Relaxed structures: P41212 TeO2(110) on P-3m1 SnSe2(0001)

1 cell of TeO2(110) on 4 of SnSe2(0001), with [1-10] along [1-100]; the film is strained by +0.9% and −1.7% in the plane and −0.2% along its normal. The learned potential PET-MAD placed the film on the substrate, for up to three pairs of terminations. DFT then relaxed up to 6 Å on each side of the interface, with the rest of the substrate held and the rest of the film rigid, and the same atoms of each slab alone.

The interface (48 O, 32 Se, 16 Sn and 24 Te atoms), relaxed in r2SCAN+rVV10:
120
Lattice="0 6.6416 0 -7.669 0 0 0 0 60.48" pbc="T T F"
Se -5.744 1.112 7.665
Se -1.91 1.112 7.665
Se -7.662 4.433 7.665
Se -3.827 4.433 7.665
Sn -7.661 0.003 9.233
Sn -3.827 0.003 9.233
Sn -5.744 3.324 9.233
Sn -1.909 3.324 9.233
Se -7.664 2.217 10.807
Se -3.83 2.217 10.807
Se -5.747 5.537 10.807
Se -1.912 5.537 10.807
Se -5.752 1.107 13.84
Se -1.917 1.107 13.84
Se -3.834 4.428 13.84
Se 0 4.428 13.84
Sn -3.834 0 15.415
Sn 0 0 15.415
Sn -5.752 3.321 15.415
Sn -1.917 3.321 15.415
Se -3.834 2.214 16.991
Se 0 2.214 16.991
Se -5.752 5.535 16.991
Se -1.917 5.535 16.991
Se -5.752 1.107 20.06
Se -1.917 1.107 20.06
Se -3.834 4.428 20.06
Se 0 4.428 20.06
Sn -3.834 0 21.635
Sn 0 0 21.635
Sn -5.752 3.321 21.635
Sn -1.917 3.321 21.635
Se -3.834 2.214 23.211
Se 0 2.214 23.211
Se -5.752 5.535 23.211
Se -1.917 5.535 23.211
Se -5.74 1.107 26.233
Se -1.921 1.095 26.226
Se -3.836 4.43 26.23
Se 0 4.423 26.203
Sn 0 0.002 27.791
Sn -5.768 3.334 27.79
Sn -1.904 3.319 27.785
Sn -3.832 6.631 27.817
Se -7.666 2.222 29.375
Se -3.827 2.224 29.353
Se -5.775 5.543 29.373
Se -1.899 5.527 29.372
O -3.682 6.435 32.047
Te -2.662 1.267 32.51
Te -4.195 4.39 32.503
O -4.184 2.312 32.858
O -2.682 4.389 33.589
O -5.618 4.791 33.604
O -2.205 0.787 34.291
O -6.967 1.604 34.289
O -0.183 5.736 35.06
O -1.162 3.154 35.411
Te -0.579 1.145 35.477
Te -6.479 4.568 35.595
Te -2.564 4.367 35.715
Te -4.648 1.144 35.801
O -4.05 3.213 35.864
O -5.158 5.81 36.153
O -3.237 0.774 37.007
O -6.036 1.663 36.992
O -7.111 4.831 37.615
O -2.269 4.035 37.762
O -0.322 2.416 38.651
O -1.269 6.482 38.655
Te -0.792 4.448 38.879
Te -2.716 1.017 39.027
Te -6.543 1.24 39.026
Te -4.631 4.45 39.206
O -5.144 2.427 39.485
O -4.117 6.474 39.478
O -3.202 3.977 40.367
O -6.06 4.936 40.361
O -2.225 0.775 41.068
O -7.026 1.48 41.067
O -1.269 3.162 42.024
O -0.322 5.737 42.02
Te -0.792 1.127 42.248
Te -2.716 4.338 42.396
Te -6.543 4.561 42.396
Te -4.631 1.129 42.575
O -4.117 3.153 42.847
O -5.144 5.748 42.854
O -3.202 0.656 43.736
O -6.06 1.615 43.73
O -2.225 4.096 44.437
O -7.026 4.801 44.437
O -0.322 2.416 45.39
O -1.269 6.482 45.393
Te -0.792 4.448 45.618
Te -2.716 1.017 45.765
Te -6.543 1.24 45.765
Te -4.631 4.45 45.944
O -5.144 2.427 46.223
O -4.117 6.474 46.217
O -6.117 4.891 47.049
O -3.28 4.029 47.202
O -2.218 0.633 47.804
O -7.061 1.421 47.786
O -1.285 3.096 48.625
Te -0.817 1.117 49.011
O -0.231 5.679 48.957
Te -6.402 4.532 49.114
Te -2.622 4.325 49.225
Te -4.394 1.102 49.31
O -4.977 5.729 49.399
O -3.983 3.137 49.766
O -3.074 0.615 50.461
O -6.013 1.484 50.53
O -1.715 4.048 51.188
O -6.492 4.562 51.239
O -0.335 6.627 52.048
Te -6.43 1.002 52.329
Te -0.338 4.514 52.34
O -7.381 2.514 52.859

The strained slab of P41212 TeO2(110) alone (48 O and 24 Te atoms), relaxed in r2SCAN+rVV10:
72
Lattice="0 6.6416 0 -7.669 0 0 0 0 34.56" pbc="T T F"
O -3.453 6.358 6.864
Te -2.562 1.259 7.364
Te -4.129 4.372 7.357
O -4.135 2.249 7.6
O -2.627 4.265 8.457
O -5.506 4.799 8.501
O -2.168 0.805 9.166
O -6.937 1.602 9.178
O -0.139 5.729 9.924
O -1.112 3.146 10.34
Te -0.545 1.136 10.364
Te -6.446 4.561 10.48
Te -2.534 4.346 10.583
Te -4.62 1.131 10.677
O -4.015 3.192 10.749
O -5.137 5.806 11.057
O -3.208 0.769 11.883
O -6.006 1.659 11.868
O -7.088 4.829 12.487
O -2.252 4.047 12.639
O -0.299 2.416 13.525
O -1.246 6.482 13.529
Te -0.769 4.447 13.753
Te -2.693 1.017 13.901
Te -6.52 1.24 13.9
Te -4.608 4.45 14.08
O -5.122 2.427 14.359
O -4.095 6.474 14.352
O -3.179 3.976 15.241
O -6.037 4.936 15.235
O -2.203 0.775 15.942
O -7.003 1.48 15.941
O -1.246 3.162 16.898
O -0.299 5.737 16.894
Te -0.769 1.127 17.122
Te -2.693 4.338 17.27
Te -6.52 4.561 17.269
Te -4.608 1.129 17.449
O -4.095 3.153 17.721
O -5.122 5.748 17.728
O -3.179 0.656 18.61
O -6.037 1.615 18.604
O -2.203 4.096 19.311
O -7.003 4.801 19.311
O -0.299 2.416 20.264
O -1.246 6.482 20.267
Te -0.769 4.447 20.491
Te -2.693 1.017 20.639
Te -6.52 1.24 20.639
Te -4.608 4.45 20.818
O -5.122 2.427 21.097
O -4.095 6.474 21.09
O -6.095 4.891 21.923
O -3.257 4.029 22.076
O -2.195 0.633 22.678
O -7.038 1.421 22.66
O -1.263 3.095 23.499
O -0.209 5.679 23.831
Te -0.794 1.117 23.885
Te -6.379 4.532 23.988
Te -2.599 4.325 24.098
Te -4.371 1.102 24.184
O -4.954 5.729 24.272
O -3.961 3.137 24.64
O -3.052 0.615 25.335
O -5.99 1.483 25.404
O -1.692 4.048 26.061
O -6.47 4.562 26.112
O -0.312 6.626 26.922
Te -6.407 1.002 27.203
Te -0.315 4.514 27.214
O -7.359 2.514 27.733

The interface (48 O, 32 Se, 16 Sn and 24 Te atoms), relaxed in r2SCAN+rVV10:
120
Lattice="0 6.6416 0 -7.669 0 0 0 0 60.48" pbc="T T F"
Se -5.744 1.112 7.527
Se -1.91 1.112 7.527
Se -7.662 4.433 7.527
Se -3.827 4.433 7.527
Sn -7.661 0.003 9.095
Sn -3.827 0.003 9.095
Sn -5.744 3.324 9.095
Sn -1.909 3.324 9.095
Se -7.664 2.217 10.668
Se -3.83 2.217 10.668
Se -5.747 5.537 10.668
Se -1.912 5.537 10.668
Se -5.752 1.107 13.701
Se -1.917 1.107 13.701
Se -3.834 4.428 13.701
Se 0 4.428 13.701
Sn -3.834 0 15.277
Sn 0 0 15.277
Sn -5.752 3.321 15.277
Sn -1.917 3.321 15.277
Se -3.834 2.214 16.853
Se 0 2.214 16.853
Se -5.752 5.535 16.853
Se -1.917 5.535 16.853
Se -5.752 1.107 19.922
Se -1.917 1.107 19.922
Se -3.834 4.428 19.922
Se 0 4.428 19.922
Sn -3.834 0 21.497
Sn 0 0 21.497
Sn -5.752 3.321 21.497
Sn -1.917 3.321 21.497
Se -3.834 2.214 23.073
Se 0 2.214 23.073
Se -5.752 5.535 23.073
Se -1.917 5.535 23.073
Se -1.883 1.131 26.086
Se -5.735 1.152 26.073
Se -7.635 4.446 26.116
Se -3.796 4.424 26.091
Sn -3.811 0.026 27.625
Sn -7.623 0.037 27.666
Sn -5.716 3.349 27.685
Sn -1.885 3.333 27.681
Se -3.813 2.229 29.24
Se -5.666 5.59 29.228
Se -1.893 5.581 29.225
Se -7.634 2.223 29.256
O -7.248 4.347 31.575
Te -0.019 5.943 32.311
Te -2.064 3.374 32.383
O -1.779 5.286 32.807
O -3.633 3.302 33.369
O -0.93 2.449 33.515
O -7.192 5.73 34.13
O -4.376 0.008 34.204
O -6.467 1.607 34.984
O -5.445 4.225 35.228
Te -5.719 6.295 35.363
Te -4.003 3.058 35.465
Te -0.133 2.795 35.553
Te -2.064 6.29 35.68
O -2.582 4.25 35.805
O -1.554 1.647 36.062
O -3.487 0.022 36.871
O -0.674 5.778 36.869
O -7.244 2.502 37.522
O -4.407 3.261 37.562
O -5.376 0.864 38.512
O -6.323 4.93 38.516
Te -5.846 2.896 38.74
Te -0.101 6.107 38.888
Te -3.928 6.33 38.887
Te -2.017 2.898 39.067
O -2.53 0.875 39.346
O -1.503 4.922 39.339
O -0.587 2.425 40.228
O -3.445 3.384 40.222
O -7.28 5.864 40.929
O -4.411 6.57 40.928
O -6.323 1.61 41.885
O -5.376 4.185 41.882
Te -5.846 6.216 42.109
Te -0.101 2.786 42.257
Te -3.928 3.009 42.257
Te -2.017 6.219 42.436
O -1.503 1.601 42.708
O -2.53 4.196 42.715
O -3.445 0.063 43.592
O -0.587 5.745 43.597
O -7.28 2.544 44.298
O -4.411 3.249 44.298
O -5.376 0.864 45.251
O -6.323 4.93 45.254
Te -5.846 2.896 45.479
Te -0.101 6.107 45.626
Te -3.928 6.33 45.626
Te -2.017 2.898 45.805
O -2.53 0.875 46.084
O -1.503 4.922 46.078
O -0.561 2.499 46.962
O -3.415 3.333 47.015
O -7.312 5.79 47.651
O -4.478 6.567 47.652
O -5.407 4.117 48.561
O -6.376 1.538 48.65
Te -5.892 6.145 48.862
Te -0.146 2.711 49.048
Te -3.955 2.961 49.011
Te -1.881 6.106 49.154
O -1.586 1.533 49.287
O -2.608 4.143 49.568
O -0.506 5.736 50.298
O -3.345 0.023 50.397
O -7.402 2.353 51.124
O -4.652 3.209 51.07
O -5.456 0.482 51.993
Te -5.882 2.381 52.192
Te -3.607 6.445 52.294
O -2.94 1.307 53.024

The strained slab of P41212 TeO2(110) alone (48 O and 24 Te atoms), relaxed in r2SCAN+rVV10:
72
Lattice="0 6.6416 0 -7.669 0 0 0 0 34.56" pbc="T T F"
O -6.85 4.632 6.473
Te -7.516 6.083 7.279
Te -2.073 3.473 7.37
O -1.648 5.366 7.613
O -3.586 3.473 8.425
O -0.844 2.628 8.455
O -7.168 5.803 9.143
O -4.358 0.071 9.229
O -6.446 1.692 9.968
O -5.429 4.3 10.284
Te -5.717 6.372 10.379
Te -0.107 2.878 10.543
Te -3.985 3.135 10.511
Te -2.058 6.346 10.683
O -2.567 4.318 10.894
O -1.54 1.718 10.986
O -3.461 0.112 11.886
O -0.657 5.871 11.875
O -7.234 2.555 12.518
O -4.392 3.309 12.588
O -5.376 0.919 13.522
O -6.323 4.985 13.526
Te -5.846 2.95 13.75
Te -0.101 6.162 13.898
Te -3.928 6.385 13.897
Te -2.017 2.953 14.077
O -1.503 4.977 14.349
O -2.53 0.93 14.356
O -0.587 2.479 15.238
O -3.445 3.439 15.232
O -7.28 5.919 15.939
O -4.411 6.625 15.938
O -6.323 1.664 16.895
O -5.376 4.239 16.892
Te -5.846 6.271 17.119
Te -0.101 2.841 17.267
Te -3.928 3.064 17.266
Te -2.017 6.274 17.446
O -1.503 1.656 17.718
O -2.53 4.25 17.725
O -3.445 0.118 18.602
O -0.587 5.8 18.607
O -7.28 2.598 19.308
O -4.411 3.304 19.308
O -5.376 0.919 20.261
O -6.323 4.985 20.264
Te -5.846 2.95 20.489
Te -0.101 6.162 20.636
Te -3.928 6.385 20.636
Te -2.017 2.953 20.815
O -2.53 0.93 21.094
O -1.503 4.977 21.087
O -0.561 2.554 21.972
O -3.415 3.388 22.025
O -7.312 5.845 22.661
O -4.478 6.621 22.662
O -5.407 4.172 23.571
O -6.376 1.592 23.66
Te -5.892 6.2 23.872
Te -3.955 3.016 24.021
Te -0.146 2.766 24.058
Te -1.881 6.161 24.164
O -1.586 1.588 24.297
O -2.608 4.198 24.578
O -0.506 5.79 25.308
O -3.345 0.078 25.407
O -7.402 2.408 26.134
O -4.652 3.264 26.08
O -5.456 0.536 27.003
Te -5.882 2.435 27.202
Te -3.607 6.499 27.304
O -2.94 1.362 28.034
